Relaxed structures from a DFT study of CH3I adsorbed on Si-terminated TiSi(210) (axes b < c < a)

They can include metastable forms and reference structures, such as a clean host or a free molecule. Learned potentials proposed many of the starting structures, and made any amorphous part.

A slab (CH3ISi32Ti32), relaxed in rev-vdW-DF2 with the first 36 atoms held:
69
Lattice="10.9641 0 0 -4.5495 8.8918 0 0 0 25" pbc="T T F"
Si -0.157 1.901 6
Si 4.657 3.206 6
Si -2.432 6.347 6
Si 2.382 7.652 6
Ti 2.087 3.151 6.142
Ti 6.984 4.295 6.142
Ti -0.188 7.597 6.142
Ti 4.709 8.741 6.142
Ti 1.447 0.019 6.636
Ti 6.344 1.162 6.636
Ti -0.828 4.465 6.636
Ti 4.069 5.608 6.636
Si 3.774 1.107 6.778
Si 8.588 2.413 6.778
Si 1.499 5.553 6.778
Si 6.313 6.859 6.778
Si 8.401 0.67 8.426
Si 2.251 1.975 8.426
Si 6.126 5.116 8.426
Si -0.024 6.421 8.426
Ti -0.319 1.92 8.568
Ti 4.578 3.064 8.568
Ti -2.594 6.366 8.568
Ti 2.303 7.51 8.568
Ti 7.73 3.234 9.062
Ti 1.663 4.377 9.062
Ti 5.455 7.68 9.062
Ti -0.612 8.823 9.062
Si 6.182 1.181 9.204
Si -0.907 4.322 9.204
Si 3.907 5.627 9.204
Si -3.182 8.768 9.204
Si -0.155 0.744 10.852
Si 3.72 3.885 10.852
Si -2.43 5.19 10.852
Si 1.445 8.331 10.852
Ti 8.231 0.696 11.037
Ti 2.174 1.82 11.027
Ti 5.955 5.142 11.037
Ti -0.102 6.268 11.045
Ti 5.318 2 11.509
Ti -0.749 3.139 11.505
Ti 3.042 6.442 11.514
Ti -3.019 7.592 11.51
Si 7.621 3.137 11.624
Si 1.52 4.342 11.623
Si 5.344 7.582 11.626
Si -0.757 8.797 11.652
Ti -0.217 0.621 13.348
Ti 3.595 3.912 13.348
Ti -2.476 5.062 13.352
Ti 1.323 8.347 13.355
Si 1.311 2.713 13.488
Si 6.186 3.914 13.522
Si -0.96 7.158 13.518
Si 3.904 8.357 13.53
Ti 7.876 1.901 13.764
Ti 0.667 5.262 13.769
Ti 5.586 6.341 13.765
Ti 2.945 0.821 13.872
Si 5.265 1.827 14.171
Si -0.922 3.171 14.186
Si 2.964 6.271 14.196
Si -3.217 7.589 14.172
I 2.451 0.828 16.651
H 3.242 3.378 17.055
H 4.65 2.266 17.298
C 3.602 2.463 17.537
H 3.405 2.453 18.613

A slab (CH3ISi32Ti32), relaxed in rev-vdW-DF2 with the first 36 atoms held:
69
Lattice="10.9641 0 0 -4.5495 8.8918 0 0 0 25" pbc="T T F"
Si -0.157 1.901 6
Si 4.657 3.206 6
Si -2.432 6.347 6
Si 2.382 7.652 6
Ti 2.087 3.151 6.142
Ti 6.984 4.295 6.142
Ti -0.188 7.597 6.142
Ti 4.709 8.741 6.142
Ti 1.447 0.019 6.636
Ti 6.344 1.162 6.636
Ti -0.828 4.465 6.636
Ti 4.069 5.608 6.636
Si 3.774 1.107 6.778
Si 8.588 2.413 6.778
Si 1.499 5.553 6.778
Si 6.313 6.859 6.778
Si 8.401 0.67 8.426
Si 2.251 1.975 8.426
Si 6.126 5.116 8.426
Si -0.024 6.421 8.426
Ti -0.319 1.92 8.568
Ti 4.578 3.064 8.568
Ti -2.594 6.366 8.568
Ti 2.303 7.51 8.568
Ti 7.73 3.234 9.062
Ti 1.663 4.377 9.062
Ti 5.455 7.68 9.062
Ti -0.612 8.823 9.062
Si 6.182 1.181 9.204
Si -0.907 4.322 9.204
Si 3.907 5.627 9.204
Si -3.182 8.768 9.204
Si -0.155 0.744 10.852
Si 3.72 3.885 10.852
Si -2.43 5.19 10.852
Si 1.445 8.331 10.852
Ti 8.231 0.696 11.043
Ti 2.173 1.822 11.039
Ti 5.955 5.144 11.027
Ti -0.101 6.267 11.038
Ti 5.316 2 11.507
Ti -0.752 3.141 11.512
Ti 3.05 6.445 11.511
Ti -3.023 7.586 11.508
Si 7.619 3.139 11.625
Si 1.518 4.343 11.625
Si -0.755 8.791 11.623
Si 5.35 7.578 11.653
Ti 3.582 3.913 13.349
Ti -2.485 5.078 13.348
Ti -0.217 0.641 13.354
Ti 1.314 8.374 13.352
Si 1.305 2.725 13.532
Si 6.173 3.923 13.485
Si -0.963 7.175 13.523
Si 3.899 8.373 13.517
Ti 2.943 0.832 13.764
Ti 7.864 1.909 13.769
Ti 0.655 5.269 13.765
Ti 5.596 6.354 13.872
Si 5.237 1.848 14.187
Si -0.94 3.187 14.195
Si 2.929 6.293 14.173
Si -3.198 7.653 14.168
I 5.313 5.949 16.652
H 7.858 5.129 17.028
H -3.212 6.914 17.317
C 7.315 5.935 17.533
H 7.197 5.753 18.605

A slab (CH3ISi32Ti32), relaxed in rev-vdW-DF2 with the first 36 atoms held:
69
Lattice="10.9641 0 0 -4.5495 8.8918 0 0 0 25" pbc="T T F"
Si -0.157 1.901 6
Si 4.657 3.206 6
Si -2.432 6.347 6
Si 2.382 7.652 6
Ti 2.087 3.151 6.142
Ti 6.984 4.295 6.142
Ti -0.188 7.597 6.142
Ti 4.709 8.741 6.142
Ti 1.447 0.019 6.636
Ti 6.344 1.162 6.636
Ti -0.828 4.465 6.636
Ti 4.069 5.608 6.636
Si 3.774 1.107 6.778
Si 8.588 2.413 6.778
Si 1.499 5.553 6.778
Si 6.313 6.859 6.778
Si 8.401 0.67 8.426
Si 2.251 1.975 8.426
Si 6.126 5.116 8.426
Si -0.024 6.421 8.426
Ti -0.319 1.92 8.568
Ti 4.578 3.064 8.568
Ti -2.594 6.366 8.568
Ti 2.303 7.51 8.568
Ti 7.73 3.234 9.062
Ti 1.663 4.377 9.062
Ti 5.455 7.68 9.062
Ti -0.612 8.823 9.062
Si 6.182 1.181 9.204
Si -0.907 4.322 9.204
Si 3.907 5.627 9.204
Si -3.182 8.768 9.204
Si -0.155 0.744 10.852
Si 3.72 3.885 10.852
Si -2.43 5.19 10.852
Si 1.445 8.331 10.852
Ti 8.231 0.696 11.038
Ti 2.174 1.82 11.027
Ti 5.955 5.142 11.037
Ti -0.102 6.268 11.045
Ti 5.318 2 11.508
Ti -0.749 3.139 11.505
Ti 3.042 6.442 11.514
Ti -3.019 7.592 11.51
Si 7.621 3.137 11.624
Si 1.52 4.342 11.623
Si 5.344 7.582 11.626
Si -0.757 8.798 11.652
Ti -0.217 0.621 13.348
Ti 3.595 3.912 13.348
Ti -2.476 5.062 13.352
Ti 1.323 8.347 13.355
Si 1.311 2.714 13.488
Si 6.185 3.914 13.522
Si -0.961 7.158 13.519
Si 3.904 8.358 13.531
Ti 7.876 1.901 13.764
Ti 0.667 5.263 13.769
Ti 5.586 6.341 13.766
Ti 2.945 0.822 13.872
Si 5.265 1.826 14.17
Si -0.923 3.171 14.186
Si 2.964 6.271 14.196
Si -3.217 7.59 14.172
I 2.451 0.839 16.652
H 3.217 3.399 17.034
H 4.636 2.303 17.28
C 3.587 2.492 17.523
H 3.394 2.489 18.599

A slab (CH3ISi32Ti32), relaxed in rev-vdW-DF2 with the first 36 atoms held:
69
Lattice="10.9641 0 0 -4.5495 8.8918 0 0 0 25" pbc="T T F"
Si -0.157 1.901 6
Si 4.657 3.206 6
Si -2.432 6.347 6
Si 2.382 7.652 6
Ti 2.087 3.151 6.142
Ti 6.984 4.295 6.142
Ti -0.188 7.597 6.142
Ti 4.709 8.741 6.142
Ti 1.447 0.019 6.636
Ti 6.344 1.162 6.636
Ti -0.828 4.465 6.636
Ti 4.069 5.608 6.636
Si 3.774 1.107 6.778
Si 8.588 2.413 6.778
Si 1.499 5.553 6.778
Si 6.313 6.859 6.778
Si 8.401 0.67 8.426
Si 2.251 1.975 8.426
Si 6.126 5.116 8.426
Si -0.024 6.421 8.426
Ti -0.319 1.92 8.568
Ti 4.578 3.064 8.568
Ti -2.594 6.366 8.568
Ti 2.303 7.51 8.568
Ti 7.73 3.234 9.062
Ti 1.663 4.377 9.062
Ti 5.455 7.68 9.062
Ti -0.612 8.823 9.062
Si 6.182 1.181 9.204
Si -0.907 4.322 9.204
Si 3.907 5.627 9.204
Si -3.182 8.768 9.204
Si -0.155 0.744 10.852
Si 3.72 3.885 10.852
Si -2.43 5.19 10.852
Si 1.445 8.331 10.852
Ti 8.231 0.696 11.043
Ti 2.173 1.822 11.039
Ti 5.955 5.144 11.027
Ti -0.101 6.267 11.038
Ti 5.316 2 11.507
Ti -0.752 3.141 11.512
Ti 3.05 6.445 11.511
Ti -3.023 7.586 11.508
Si 7.619 3.139 11.625
Si 1.518 4.343 11.625
Si -0.755 8.791 11.623
Si 5.35 7.578 11.653
Ti 3.582 3.913 13.349
Ti -2.485 5.078 13.348
Ti -0.217 0.641 13.354
Ti 1.314 8.374 13.352
Si 1.305 2.725 13.532
Si 6.173 3.923 13.486
Si -0.963 7.175 13.523
Si 3.899 8.373 13.517
Ti 2.943 0.831 13.764
Ti 7.864 1.909 13.769
Ti 0.655 5.269 13.765
Ti 5.596 6.354 13.872
Si 5.237 1.848 14.187
Si -0.94 3.187 14.195
Si 2.929 6.293 14.173
Si -3.198 7.652 14.168
I 5.313 5.954 16.652
H 7.848 5.107 17.04
H -3.198 6.897 17.299
C 7.316 5.927 17.531
H 7.198 5.764 18.606

A slab (CH3ISi32Ti32), relaxed in rev-vdW-DF2 with the first 36 atoms held:
69
Lattice="10.9641 0 0 -4.5495 8.8918 0 0 0 25" pbc="T T F"
Si -0.157 1.901 6
Si 4.657 3.206 6
Si -2.432 6.347 6
Si 2.382 7.652 6
Ti 2.087 3.151 6.142
Ti 6.984 4.295 6.142
Ti -0.188 7.597 6.142
Ti 4.709 8.741 6.142
Ti 1.447 0.019 6.636
Ti 6.344 1.162 6.636
Ti -0.828 4.465 6.636
Ti 4.069 5.608 6.636
Si 3.774 1.107 6.778
Si 8.588 2.413 6.778
Si 1.499 5.553 6.778
Si 6.313 6.859 6.778
Si 8.401 0.67 8.426
Si 2.251 1.975 8.426
Si 6.126 5.116 8.426
Si -0.024 6.421 8.426
Ti -0.319 1.92 8.568
Ti 4.578 3.064 8.568
Ti -2.594 6.366 8.568
Ti 2.303 7.51 8.568
Ti 7.73 3.234 9.062
Ti 1.663 4.377 9.062
Ti 5.455 7.68 9.062
Ti -0.612 8.823 9.062
Si 6.182 1.181 9.204
Si -0.907 4.322 9.204
Si 3.907 5.627 9.204
Si -3.182 8.768 9.204
Si -0.155 0.744 10.852
Si 3.72 3.885 10.852
Si -2.43 5.19 10.852
Si 1.445 8.331 10.852
Ti 8.231 0.696 11.043
Ti 2.174 1.822 11.04
Ti 5.954 5.144 11.028
Ti -0.102 6.267 11.038
Ti 5.317 2 11.512
Ti -0.751 3.141 11.512
Ti 3.049 6.445 11.507
Ti -3.023 7.585 11.509
Si 7.619 3.139 11.624
Si 1.519 4.344 11.624
Si -0.755 8.791 11.625
Si 5.349 7.578 11.653
Ti 3.585 3.915 13.347
Ti -2.481 5.077 13.347
Ti -0.218 0.646 13.353
Ti 1.316 8.369 13.353
Si 1.308 2.727 13.532
Si 6.174 3.923 13.489
Si -0.96 7.175 13.528
Si 3.902 8.368 13.523
Ti 2.948 0.835 13.766
Ti 7.869 1.909 13.766
Ti 0.66 5.272 13.763
Ti 5.602 6.354 13.873
Si 5.243 1.847 14.193
Si -0.936 3.187 14.194
Si 2.939 6.286 14.163
Si -3.195 7.665 14.172
I 5.898 6.097 16.69
H 4.273 3.962 16.92
H 3.327 5.472 17.246
C 4.24 4.911 17.464
H 4.412 4.784 18.536
